Relaxed structures: F-43m GaSb(100) on Fdd2 Sr3As4(110)

4 cells of GaSb(100) on 1 of Sr3As4(110), with [010] along [001]; the film is strained by −2.1% and −4.8% in the plane and +3.4% along its normal. The learned potential PET-MAD placed the film on the substrate, for up to three pairs of terminations. DFT then relaxed up to 6 Å on each side of the interface, with the rest of the substrate held and the rest of the film rigid, and the same atoms of each slab alone.

The interface (32 As, 32 Ga, 32 Sb and 24 Sr atoms), relaxed in r2SCAN+rVV10:
120
Lattice="5.9836 0 0 0 11.6323 0 0 0 60.48" pbc="T T F"
As 0.093 8.869 6.842
Sr 1.339 6.184 7.696
Sr 5.905 0.095 7.818
As 5.949 3.261 8.405
As 4.441 5.221 8.528
As 1.701 9.26 8.629
Sr 4.559 8.394 9.537
Sr 2.992 2.768 9.71
As 4.307 0.033 10.389
As 0.033 1.852 10.539
As 1.556 7.593 10.551
Sr 5.825 4.958 11.436
Sr 1.34 10.704 11.508
As 5.874 7.98 12.348
As 2.882 4.154 12.488
Sr 4.337 1.411 13.342
Sr 2.841 7.187 13.391
As 1.387 0.531 14.312
As 4.502 4.54 14.321
As 3.006 10.291 14.267
Sr 1.504 3.69 15.277
Sr 0.008 9.506 15.277
As 4.502 2.841 16.233
As 1.387 6.849 16.243
As 3.006 8.722 16.287
Sr 2.841 0.194 17.164
Sr 4.337 5.969 17.213
As 2.882 3.227 18.066
As 5.874 11.033 18.207
Sr 5.833 2.433 19.109
Sr 1.345 8.29 19.06
As 0.014 5.538 19.986
As 4.378 7.41 20.03
As 1.51 11.419 20.04
Sr 3 4.753 20.996
Sr 4.495 10.569 20.996
As 4.378 2.096 21.961
As 0.014 3.969 22.005
As 1.51 9.72 21.951
Sr 1.345 1.216 22.931
Sr 5.833 7.073 22.882
As 5.874 10.106 23.784
As 2.833 6.281 23.852
Sr 4.343 3.584 24.743
Sr 2.862 9.283 24.79
As 3.059 0.746 25.672
As 4.476 6.723 25.656
As 1.377 2.534 25.89
Sr 1.583 5.66 26.681
Sr 0.056 11.517 26.666
As 4.733 4.746 27.511
As 3.126 10.812 27.69
As 1.373 9.036 28.044
Sr 2.934 2.323 28.582
Sr 4.262 7.674 28.691
Ga 5.81 3.57 29.476
As 1.881 5.17 29.955
Ga 1.815 10.587 29.994
Sb 0.343 1 30.953
Sb 0.342 6.9 31.241
Sb 3.634 3.832 31.433
Sb 3.709 9.457 31.37
Ga 1.933 2.288 32.753
Ga 4.99 11.174 32.834
Ga 1.966 8.218 32.865
Ga 5.031 5.431 32.976
Sb 3.455 0.942 34.414
Sb 0.501 3.804 34.402
Sb 0.474 9.689 34.425
Sb 3.424 6.78 34.483
Ga 4.961 2.392 36.004
Ga 1.969 5.3 36.004
Ga 4.961 8.208 36.004
Ga 1.969 11.116 36.004
Sb 0.473 0.938 37.584
Sb 3.465 3.846 37.584
Sb 0.473 6.754 37.584
Sb 3.465 9.662 37.584
Ga 1.969 2.392 39.163
Ga 4.961 5.3 39.163
Ga 1.969 8.208 39.163
Ga 4.961 11.116 39.163
Sb 3.465 0.938 40.743
Sb 0.473 3.846 40.743
Sb 3.465 6.754 40.743
Sb 0.473 9.662 40.743
Ga 4.961 2.392 42.323
Ga 1.969 5.3 42.323
Ga 4.961 8.208 42.323
Ga 1.969 11.116 42.323
Sb 0.473 0.938 43.903
Sb 3.465 3.846 43.903
Sb 0.473 6.754 43.903
Sb 3.465 9.662 43.903
Ga 1.969 2.392 45.483
Ga 4.961 5.3 45.483
Ga 1.969 8.208 45.483
Ga 4.961 11.116 45.483
Sb 3.465 0.938 47.063
Sb 0.473 3.846 47.063
Sb 3.465 6.754 47.063
Sb 0.473 9.662 47.063
Ga 4.961 2.392 48.643
Ga 1.969 5.3 48.643
Ga 4.961 8.208 48.643
Ga 1.969 11.116 48.643
Sb 0.467 0.955 50.213
Sb 3.477 3.835 50.215
Sb 0.467 6.771 50.213
Sb 3.477 9.651 50.215
Ga 1.971 2.395 51.84
Ga 4.965 5.304 51.831
Ga 1.971 8.211 51.84
Ga 4.965 11.12 51.831
Sb 3.207 0.669 53.482
Sb 0.744 4.128 53.487
Sb 3.207 6.486 53.482
Sb 0.744 9.944 53.487
Ga 4.972 2.393 53.644
Ga 4.972 8.209 53.644

The strained slab of F-43m GaSb(100) alone (32 Ga and 32 Sb atoms), relaxed in r2SCAN+rVV10:
64
Lattice="5.9836 0 0 0 11.6323 0 0 0 35.84" pbc="T T F"
Ga 1.977 5.338 6.657
Ga 1.978 11.155 6.66
Sb 0.209 1.259 6.751
Sb 3.745 3.603 6.75
Sb 0.209 7.075 6.75
Sb 3.745 9.419 6.751
Ga 1.976 2.433 8.426
Ga 4.968 5.34 8.418
Ga 1.976 8.248 8.426
Ga 4.968 11.156 8.418
Sb 3.467 0.969 10.022
Sb 0.486 3.897 10.021
Sb 3.467 6.785 10.022
Sb 0.487 9.713 10.021
Ga 4.97 2.431 11.591
Ga 1.978 5.339 11.591
Ga 4.97 8.248 11.591
Ga 1.978 11.156 11.591
Sb 0.482 0.977 13.171
Sb 3.474 3.885 13.171
Sb 0.482 6.793 13.171
Sb 3.474 9.701 13.171
Ga 1.978 2.431 14.751
Ga 4.97 5.339 14.751
Ga 1.978 8.248 14.751
Ga 4.97 11.156 14.751
Sb 3.474 0.977 16.331
Sb 0.482 3.885 16.331
Sb 3.474 6.793 16.331
Sb 0.482 9.701 16.331
Ga 4.97 2.431 17.91
Ga 1.978 5.339 17.91
Ga 4.97 8.248 17.91
Ga 1.978 11.156 17.91
Sb 0.482 0.977 19.49
Sb 3.474 3.885 19.49
Sb 0.482 6.793 19.49
Sb 3.474 9.701 19.49
Ga 1.978 2.431 21.07
Ga 4.97 5.339 21.07
Ga 1.978 8.248 21.07
Ga 4.97 11.156 21.07
Sb 3.474 0.977 22.65
Sb 0.482 3.885 22.65
Sb 3.474 6.793 22.65
Sb 0.482 9.701 22.65
Ga 4.97 2.431 24.23
Ga 1.978 5.339 24.23
Ga 4.97 8.248 24.23
Ga 1.978 11.156 24.23
Sb 0.477 0.994 25.8
Sb 3.487 3.875 25.802
Sb 0.477 6.81 25.8
Sb 3.487 9.691 25.802
Ga 1.981 2.435 27.428
Ga 4.975 5.343 27.418
Ga 1.981 8.251 27.428
Ga 4.975 11.159 27.418
Sb 3.216 0.709 29.069
Sb 0.754 4.167 29.074
Sb 3.216 6.525 29.069
Sb 0.754 9.983 29.074
Ga 4.982 2.433 29.231
Ga 4.982 8.249 29.231

The interface (32 As, 32 Ga, 32 Sb and 24 Sr atoms), relaxed in r2SCAN+rVV10:
120
Lattice="5.9836 0 0 0 11.6323 0 0 0 64" pbc="T T F"
As 0.093 8.869 7.733
Sr 1.339 6.184 8.586
Sr 5.905 0.095 8.709
As 5.949 3.261 9.296
As 4.441 5.221 9.419
As 1.701 9.26 9.519
Sr 4.559 8.394 10.428
Sr 2.992 2.768 10.601
As 4.307 0.033 11.28
As 0.033 1.852 11.43
As 1.556 7.593 11.442
Sr 5.825 4.958 12.327
Sr 1.34 10.704 12.399
As 5.874 7.98 13.239
As 2.882 4.154 13.379
Sr 4.337 1.411 14.232
Sr 2.841 7.187 14.281
As 1.387 0.531 15.203
As 4.502 4.54 15.212
As 3.006 10.291 15.158
Sr 1.504 3.69 16.168
Sr 0.008 9.506 16.168
As 4.502 2.841 17.124
As 1.387 6.849 17.134
As 3.006 8.722 17.178
Sr 2.841 0.194 18.055
Sr 4.337 5.969 18.104
As 2.882 3.227 18.957
As 5.874 11.033 19.098
Sr 5.833 2.433 20
Sr 1.345 8.29 19.951
As 0.014 5.538 20.877
As 4.378 7.41 20.921
As 1.51 11.419 20.93
Sr 3 4.753 21.886
Sr 4.495 10.569 21.886
As 1.51 9.72 22.842
As 4.378 2.096 22.852
As 0.014 3.969 22.896
Sr 1.345 1.216 23.822
Sr 5.833 7.073 23.773
As 5.874 10.106 24.675
As 2.884 6.255 24.822
Sr 2.885 9.284 25.629
Sr 4.319 3.546 25.652
As 2.924 0.746 26.532
As 1.367 2.658 26.638
As 4.509 6.6 26.685
Sr 5.849 0.094 27.575
Sr 1.556 5.782 27.657
As 1.067 8.956 28.26
As 4.726 4.766 28.545
As 2.775 10.881 28.508
Sr 4.044 8.22 29.355
Sr 2.753 2.321 29.471
As 3.2 5.379 30.381
Sb 5.734 1.577 30.595
Sb 1.008 8.045 30.834
Ga 4.613 6.537 32.091
Ga 2.165 10.053 32.24
Ga 4.184 0.106 32.26
Ga 1.083 3.094 32.331
Sb 3.073 2.047 33.716
Sb 0.083 5.057 33.705
Sb 3.133 8.012 33.737
Sb 0.13 10.808 33.798
Ga 4.557 3.564 35.303
Ga 1.635 6.502 35.303
Ga 1.561 0.677 35.358
Ga 4.637 9.354 35.369
Sb 0.104 2.113 36.909
Sb 3.096 5.021 36.909
Sb 0.104 7.929 36.909
Sb 3.096 10.837 36.909
Ga 4.591 0.659 38.489
Ga 1.6 3.567 38.489
Ga 4.591 6.475 38.489
Ga 1.6 9.383 38.489
Sb 3.096 2.113 40.069
Sb 0.104 5.021 40.069
Sb 3.096 7.929 40.069
Sb 0.104 10.837 40.069
Ga 1.6 0.659 41.649
Ga 4.591 3.567 41.649
Ga 1.6 6.475 41.649
Ga 4.591 9.383 41.649
Sb 0.104 2.113 43.229
Sb 3.096 5.021 43.229
Sb 0.104 7.929 43.229
Sb 3.096 10.837 43.229
Ga 4.591 0.659 44.809
Ga 1.6 3.567 44.809
Ga 4.591 6.475 44.809
Ga 1.6 9.383 44.809
Sb 3.096 2.113 46.388
Sb 0.104 5.021 46.388
Sb 3.096 7.929 46.388
Sb 0.104 10.837 46.388
Ga 1.6 0.659 47.968
Ga 4.591 3.567 47.968
Ga 1.6 6.475 47.968
Ga 4.591 9.383 47.968
Sb 0.104 2.113 49.548
Sb 3.096 5.021 49.548
Sb 0.104 7.929 49.548
Sb 3.096 10.837 49.548
Ga 4.615 0.669 51.136
Ga 1.574 3.559 51.136
Ga 4.615 6.485 51.136
Ga 1.574 9.375 51.136
Sb 3.105 2.123 52.723
Sb 3.105 7.939 52.723
Sb 0.112 5.03 52.763
Sb 0.112 10.846 52.763
Ga 1.994 0.301 54.243
Ga 4.221 3.944 54.247
Ga 1.994 6.118 54.243
Ga 4.221 9.76 54.247
Sb 3.08 5.009 56.256
Sb 3.08 10.825 56.256

The strained slab of F-43m GaSb(100) alone (32 Ga and 32 Sb atoms), relaxed in r2SCAN+rVV10:
64
Lattice="5.9836 0 0 0 11.6323 0 0 0 40.32" pbc="T T F"
Sb 0.231 1.111 7.32
Sb 1.637 8.119 7.978
Ga 1.893 10.819 8.402
Ga 4.246 0.11 8.947
Ga 1.113 2.723 9.162
Ga 5.43 7.158 9.286
Sb 0.122 4.857 10.413
Sb 3.113 7.863 10.409
Sb 3.184 1.971 10.533
Sb 0.142 10.728 10.538
Ga 1.619 6.331 12.04
Ga 1.564 0.606 12.106
Ga 4.572 3.524 12.102
Ga 4.607 9.357 12.107
Sb 0.081 2.029 13.671
Sb 3.073 4.937 13.671
Sb 0.081 7.845 13.671
Sb 3.073 10.753 13.671
Ga 4.569 0.575 15.25
Ga 1.577 3.483 15.25
Ga 4.569 6.391 15.25
Ga 1.577 9.299 15.25
Sb 3.073 2.029 16.83
Sb 0.081 4.937 16.83
Sb 3.073 7.845 16.83
Sb 0.081 10.753 16.83
Ga 1.577 0.575 18.41
Ga 4.569 3.483 18.41
Ga 1.577 6.391 18.41
Ga 4.569 9.299 18.41
Sb 0.081 2.029 19.99
Sb 3.073 4.937 19.99
Sb 0.081 7.845 19.99
Sb 3.073 10.753 19.99
Ga 4.569 0.575 21.57
Ga 1.577 3.483 21.57
Ga 4.569 6.391 21.57
Ga 1.577 9.299 21.57
Sb 3.073 2.029 23.15
Sb 0.081 4.937 23.15
Sb 3.073 7.845 23.15
Sb 0.081 10.753 23.15
Ga 1.577 0.575 24.73
Ga 4.569 3.483 24.73
Ga 1.577 6.391 24.73
Ga 4.569 9.299 24.73
Sb 0.081 2.029 26.309
Sb 3.073 4.937 26.309
Sb 0.081 7.845 26.309
Sb 3.073 10.753 26.309
Ga 4.592 0.585 27.898
Ga 1.551 3.475 27.898
Ga 4.592 6.401 27.898
Ga 1.551 9.291 27.898
Sb 3.082 2.039 29.484
Sb 0.089 4.946 29.525
Sb 3.082 7.855 29.484
Sb 0.089 10.762 29.525
Ga 1.971 0.217 31.005
Ga 4.199 3.86 31.009
Ga 1.971 6.034 31.005
Ga 4.199 9.676 31.009
Sb 3.057 4.925 33.018
Sb 3.057 10.741 33.018
